Relaxed surfaces of TlGa2B3O9 (Cc)

Miller indices refer to the conventional cell with roughly a = 8.1 Å, b = 14.1 Å, c = 5.6 Å, beta = 118.7°. A slab's termination, or an adsorbate's site, needn't be the most stable one. Unless it was free, the lattice is the bulk crystal's, which may come from another functional.

A (010) slab (12 B, 8 Ga, 36 O and 4 Tl atoms), relaxed in r2SCAN+rVV10:
60
Lattice="5.6416 0 0 -1.7832 7.147 0 0 0 28.213" pbc="T T F"
O 2.32 5.866 7.327
O 4.214 1.897 7.646
O 0.583 4.324 7.604
Tl 5.55 0.054 8.114
B 1.459 5.21 8.172
B 3.028 1.831 8.423
Ga -0.816 3.591 8.521
O 2.18 0.759 8.691
O 2.904 3.067 9.027
O -1.233 5.354 9.232
O 1.495 5.388 9.6
O 4.562 0.741 10.02
O 0.159 2.792 10.006
Ga 1.044 7.102 10.544
Ga 1.924 3.657 10.559
B -1.333 5.428 10.589
B -0.397 1.714 10.691
O 3.632 4.416 11.233
O -0.711 6.432 11.294
O 2.391 1.725 11.445
O -0.292 1.662 12.045
O 1.08 4.358 12.172
O 2.083 6.521 12.206
B 2.318 1.696 12.822
Tl -0.875 3.633 12.941
B 1.486 5.484 12.862
Ga 5.607 0.028 13.005
O 2.864 2.746 13.514
O 1.743 0.685 13.577
O 4.066 5.521 13.991
O 1.245 5.521 14.222
O 4.564 0.685 14.636
O 0.043 2.746 14.699
Ga 2.786 0.028 15.208
Tl 1.945 3.633 15.272
B 5.139 1.696 15.391
B -1.335 5.484 15.351
O 3.901 4.358 16.041
O -0.738 6.521 16.007
O 2.529 1.662 16.168
O -0.43 1.725 16.768
O 2.11 6.432 16.919
O 0.811 4.416 16.98
B 2.423 1.714 17.522
B 1.488 5.428 17.624
Ga -0.897 3.657 17.654
Ga 3.865 7.102 17.669
O 1.742 0.741 18.193
O 2.98 2.792 18.208
O -1.326 5.388 18.613
O 1.587 5.354 18.981
O 0.084 3.067 19.186
O 5.001 0.759 19.522
Ga 2.005 3.591 19.692
B 0.207 1.831 19.79
B 4.28 5.21 20.041
Tl 2.73 0.054 20.099
O 1.394 1.897 20.567
O 3.404 4.324 20.609
O -0.501 5.866 20.886

A (010) slab (18 B, 12 Ga, 54 O and 6 Tl atoms), relaxed in r2SCAN+rVV10 with the first 36 atoms held:
90
Lattice="5.6416 0 0 -1.7832 7.147 0 0 0 35.2483" pbc="T T F"
O 1.74 0.68 13.589
O 2.9 2.724 13.566
O 4.076 5.521 13.978
O 1.255 5.521 14.235
O 4.56 0.68 14.624
O 0.079 2.724 14.647
Ga 2.797 0.024 15.251
B 5.144 1.704 15.344
Tl 1.956 3.628 15.287
B -1.325 5.467 15.336
O 3.93 4.328 16.011
O -0.741 6.512 16.005
O 2.525 1.664 16.232
O -0.435 1.743 16.721
O 2.099 6.366 16.95
O 0.813 4.352 16.999
B 2.412 1.752 17.591
Ga -0.881 3.563 17.639
Ga -1.772 7.136 17.609
B 1.52 5.326 17.657
O 1.704 0.778 18.249
O 2.99 2.793 18.298
O -1.327 5.317 18.528
O 1.634 5.238 19.017
O 4.822 0.755 19.237
O 0.151 2.939 19.243
B -0.433 1.894 19.912
B 4.253 5.277 19.904
Tl 2.847 0.055 19.961
Ga 1.905 3.597 19.997
O 3.669 4.254 20.624
O -0.812 6.297 20.601
O 2.147 1.948 21.013
O 4.967 1.948 21.271
O 0.848 4.254 21.66
O 2.009 6.297 21.682
O 2.322 5.866 7.332
O 4.218 1.895 7.648
O 0.593 4.319 7.609
Tl 5.552 0.054 8.113
B 1.464 5.208 8.18
B 3.035 1.829 8.431
Ga -0.809 3.589 8.523
O 2.184 0.76 8.7
O 2.915 3.063 9.038
O -1.226 5.353 9.23
O 1.499 5.385 9.607
O 4.562 0.74 10.021
O 0.163 2.791 10.008
Ga 1.929 3.653 10.569
B -1.328 5.431 10.585
Ga 1.049 7.106 10.554
B -0.395 1.711 10.691
O 3.635 4.423 11.232
O -0.706 6.436 11.291
O 2.4 1.738 11.472
O -0.288 1.658 12.042
O 1.097 4.352 12.188
O 2.083 6.521 12.211
B 2.33 1.695 12.851
Tl -0.872 3.636 12.927
B 1.494 5.484 12.876
Ga 5.616 0.026 12.995
Tl 0.02 0.063 22.322
Ga 4.724 3.599 22.253
B 2.386 1.911 22.372
B 1.439 5.269 22.397
O 2.975 2.948 23.037
O 1.988 0.779 23.061
O -1.18 5.231 23.207
O 1.509 5.312 23.777
O 4.527 0.849 24.016
O 0.186 2.863 23.958
B -1.287 5.285 24.557
Ga 2.82 0.08 24.679
B -0.436 1.858 24.663
Ga 1.94 3.533 24.694
O 3.671 4.313 25.228
O -0.729 6.364 25.24
O 2.39 1.812 25.641
O -0.335 1.78 26.019
O 2.023 6.637 26.21
O 1.293 4.334 26.548
Ga 0.082 0.015 26.726
B 2.143 5.402 26.817
B 2.356 1.634 27.068
Tl 4.661 3.628 27.135
O 1.485 0.746 27.639
O 3.326 5.469 27.6
O 3.213 2.293 27.916
